Relaxed structures from a DFT study of interstitial O at the asymmetric 52.2° grain boundary (3 -4 0)/(2 -11 10) (Σ75) in bcc W

They can include metastable forms and reference structures, such as a clean host or a free molecule. Learned potentials proposed many of the starting structures, and made any amorphous part.

The boundary with its guest (O2W292), relaxed in r2SCAN:
294
Lattice="9.507 0 -0.0003 -3.169 15.8449 -0.0097 1.7085 1.9635 31.4525" pbc="T T T"
W 0.807 6.819 0.157
W 3.972 6.819 0.157
W 7.143 6.818 0.157
W -0.765 4.598 0.464
W 2.401 4.599 0.46
W 5.572 4.602 0.459
W 0.81 2.369 0.762
W 3.983 2.368 0.762
W 7.151 2.368 0.761
W 2.372 0.16 1.113
W 5.543 0.155 1.12
W 8.709 0.157 1.114
W -2.407 13.797 1.445
W 0.76 13.8 1.441
W 3.93 13.791 1.449
W -0.833 11.572 1.75
W 2.342 11.563 1.756
W 5.507 11.573 1.755
W 0.787 9.334 2.061
W 3.954 9.336 2.07
W 7.105 9.337 2.055
W -0.767 7.126 2.394
W 2.404 7.124 2.4
W 5.569 7.132 2.401
W 0.837 4.929 2.666
W 4.009 4.929 2.67
W 7.178 4.93 2.67
W 2.413 2.688 2.944
W 5.588 2.692 2.948
W 8.744 2.681 2.954
W 0.764 0.465 3.353
W 3.942 0.46 3.361
W 7.097 0.461 3.353
W -0.856 14.135 3.681
W 2.305 14.117 3.674
W 5.481 14.134 3.676
W 0.717 11.912 3.925
W 7.053 11.913 3.943
W 3.891 11.887 3.951
W -0.842 9.635 4.209
W 2.399 9.616 4.273
W 5.515 9.646 4.291
W 0.852 7.405 4.687
W 4.022 7.422 4.674
W 7.194 7.415 4.664
W -0.681 5.234 4.913
W 2.485 5.24 4.908
W 5.661 5.252 4.896
W 0.895 3.004 5.051
W 4.061 3.003 5.054
W 7.231 3.008 5.078
W 2.269 0.793 5.646
W 5.482 0.756 5.594
W 8.591 0.755 5.676
W 3.774 14.406 5.952
W 0.617 14.469 6.008
W 6.975 14.502 6.003
W 2.193 12.175 6.085
W -0.981 12.263 6.12
W 5.376 12.269 6.108
W 0.668 9.954 6.22
W 7.078 9.931 6.365
W 3.977 9.925 6.528
W 5.74 7.707 7.027
W 8.993 3.033 7.144
W 4.236 5.427 7.138
W -0.59 7.73 7.107
W 2.696 3.092 7.161
W 5.829 3.277 7.212
W 1.03 5.327 7.171
W 7.411 5.515 7.201
W 2.57 7.572 7.159
O 5.55 1.283 7.698
W 1.906 10.006 8.317
W -0.835 10.64 8.349
W 6.03 11.35 8.398
W 3.434 12.267 8.37
W 0.739 12.888 8.416
W -1.929 13.576 8.448
W 4.961 14.456 8.419
W 2.241 15.151 8.52
W -0.466 15.874 8.543
W 9.618 0.82 8.702
W 7.059 1.53 9.082
W 4.184 2.199 9.186
W 1.476 3.081 9.367
W 8.375 3.888 9.425
W 5.715 4.542 9.504
W 3.058 5.272 9.499
W 0.446 6.089 9.62
W 7.317 6.783 9.65
W 4.724 7.463 9.654
W 2.163 8.144 10.061
W -0.432 8.885 10.155
W 6.438 9.587 10.2
W 3.848 10.399 10.346
W 1.191 11.194 10.53
W -1.446 11.903 10.59
W 5.417 12.657 10.632
W 2.774 13.422 10.701
W 0.115 14.142 10.761
W 6.979 14.872 10.836
W 4.343 15.604 10.964
W 1.662 16.311 11.071
W 2.166 1.21 11.208
W 9.043 1.963 11.357
W 6.371 2.696 11.441
W 3.703 3.439 11.567
W 1.055 4.206 11.696
W 7.914 4.95 11.78
W 5.276 5.683 11.845
W 2.659 6.394 11.983
W 0.018 7.134 12.117
W 6.897 7.866 12.176
W 4.282 8.61 12.291
W 1.656 9.358 12.45
W -0.983 10.1 12.541
W 5.906 10.838 12.626
W 3.284 11.594 12.735
W 0.631 12.349 12.845
W 7.493 13.089 12.926
W 4.855 13.818 13.022
W 2.205 14.554 13.122
W -0.446 15.293 13.214
W 6.413 16.024 13.324
W 6.929 0.913 13.437
W 4.281 1.652 13.547
W 1.631 2.389 13.669
W 8.481 3.129 13.773
W 5.837 3.871 13.876
W 3.202 4.608 13.988
W 0.556 5.347 14.103
W 7.417 6.087 14.203
W 4.79 6.827 14.296
W 2.162 7.567 14.42
W -0.476 8.303 14.521
W 6.396 9.049 14.62
W 3.774 9.795 14.727
W 1.138 10.541 14.84
W 8.003 11.281 14.939
W 5.368 12.025 15.043
W 2.731 12.763 15.149
W 0.088 13.504 15.251
W 6.951 14.242 15.352
W 4.303 14.977 15.46
W 1.658 15.712 15.564
W -0.989 16.448 15.672
W 9.035 1.341 15.782
W 6.387 2.077 15.89
W 3.742 2.812 15.994
W 1.094 3.547 16.102
W 7.957 4.284 16.203
W 5.315 5.026 16.305
W 2.677 5.764 16.411
W 0.042 6.508 16.515
W 6.908 7.248 16.614
W 4.272 7.993 16.726
W 1.65 8.74 16.834
W 8.521 9.486 16.932
W 5.883 10.222 17.034
W 3.255 10.962 17.158
W 0.628 11.702 17.251
W 7.489 12.442 17.351
W 4.843 13.181 17.466
W 2.209 13.918 17.578
W -0.436 14.66 17.68
W 6.414 15.4 17.784
W 3.764 16.137 17.907
W 1.116 16.876 18.017
W 1.632 1.765 18.129
W 8.492 2.496 18.24
W 5.84 3.235 18.332
W 3.191 3.971 18.432
W 0.552 4.7 18.528
W 7.414 5.44 18.609
W 4.761 6.194 18.719
W 2.139 6.951 18.828
W 9.029 7.689 18.913
W 6.389 8.431 19.004
W 3.763 9.179 19.163
W 1.148 9.923 19.278
W 8.027 10.655 19.336
W 5.386 11.395 19.471
W 2.77 12.106 19.609
W 0.131 12.839 19.674
W 6.99 13.583 19.757
W 4.342 14.35 19.887
W 1.674 15.093 20.013
W -0.998 15.826 20.096
W 5.88 16.579 20.246
W 6.383 1.478 20.383
W 3.703 2.185 20.49
W 1.066 2.917 20.618
W 7.931 3.647 20.693
W 5.271 4.367 20.752
W 2.628 5.132 20.821
W 9.491 5.886 20.864
W 6.854 6.594 20.924
W 4.197 7.389 21.107
W 1.607 8.202 21.254
W 8.477 8.904 21.298
W 5.883 9.645 21.393
W 3.322 10.326 21.8
W 0.729 11.006 21.804
W 7.6 11.7 21.833
W 2.33 13.247 21.949
W 4.988 12.517 21.955
W -0.329 13.901 22.029
W 6.569 14.708 22.087
W 3.861 15.59 22.267
W 0.986 16.259 22.371
W -1.573 16.969 22.752
W 8.511 1.915 22.91
W 5.804 2.638 22.934
W 3.084 3.333 23.035
W 9.974 4.212 23.006
W 7.306 4.901 23.038
W 4.612 5.522 23.084
W 2.016 6.439 23.055
W 8.88 7.149 23.104
W 6.139 7.783 23.137
O 2.496 16.526 23.744
W 2.216 14.512 24.242
W 8.636 10.059 24.347
W 5.475 10.217 24.295
W 0.634 12.274 24.253
W 3.809 12.362 24.315
W 7.016 12.462 24.282
W 5.349 14.697 24.293
W -0.948 14.756 24.31
W 2.305 10.082 24.427
W 4.069 7.864 24.926
W 0.967 7.858 25.089
W 7.377 7.835 25.234
W 2.669 5.519 25.346
W 9.026 5.526 25.334
W 7.428 3.32 25.446
W 5.853 5.614 25.369
W 1.07 3.287 25.451
W 4.271 3.383 25.502
W -0.545 17.034 25.778
W 5.776 16.996 25.808
W 2.564 17.033 25.859
W 0.814 14.781 26.375
W 3.985 14.786 26.4
W 7.15 14.784 26.403
W 5.561 12.549 26.546
W 8.727 12.555 26.541
W 2.384 12.537 26.557
W 0.851 10.374 26.79
W 4.024 10.367 26.78
W 7.194 10.384 26.766
W 2.53 8.143 27.163
W 5.647 8.173 27.18
W 8.887 8.154 27.245
W 0.992 5.876 27.511
W 4.154 5.902 27.503
W 7.328 5.877 27.528
W 2.564 3.655 27.778
W 5.74 3.672 27.78
W 8.901 3.654 27.772
W 0.949 17.328 28.1
W 4.103 17.329 28.092
W 7.282 17.324 28.101
W -0.699 15.108 28.5
W 2.458 15.097 28.506
W 5.632 15.101 28.51
W 0.868 12.859 28.784
W 4.036 12.86 28.784
W 7.208 12.86 28.787
W 2.477 10.657 29.053
W 5.642 10.665 29.053
W 8.812 10.663 29.06
W 0.94 8.452 29.398
W 4.092 8.453 29.384
W 7.258 8.455 29.393
W 2.538 6.216 29.698
W 5.704 6.226 29.698
W 8.879 6.217 29.704
W 4.116 3.998 30.005
W 7.285 3.989 30.013
W 10.453 3.992 30.008
W -0.664 17.632 30.34
W 2.503 17.634 30.334
W 5.673 17.629 30.341
W 0.894 15.421 30.693
W 4.062 15.421 30.692
W 7.235 15.42 30.692
W 2.474 13.187 30.994
W 5.644 13.189 30.994
W 8.811 13.191 30.989
W 0.903 10.971 31.297
W 4.073 10.97 31.297
W 7.238 10.97 31.297
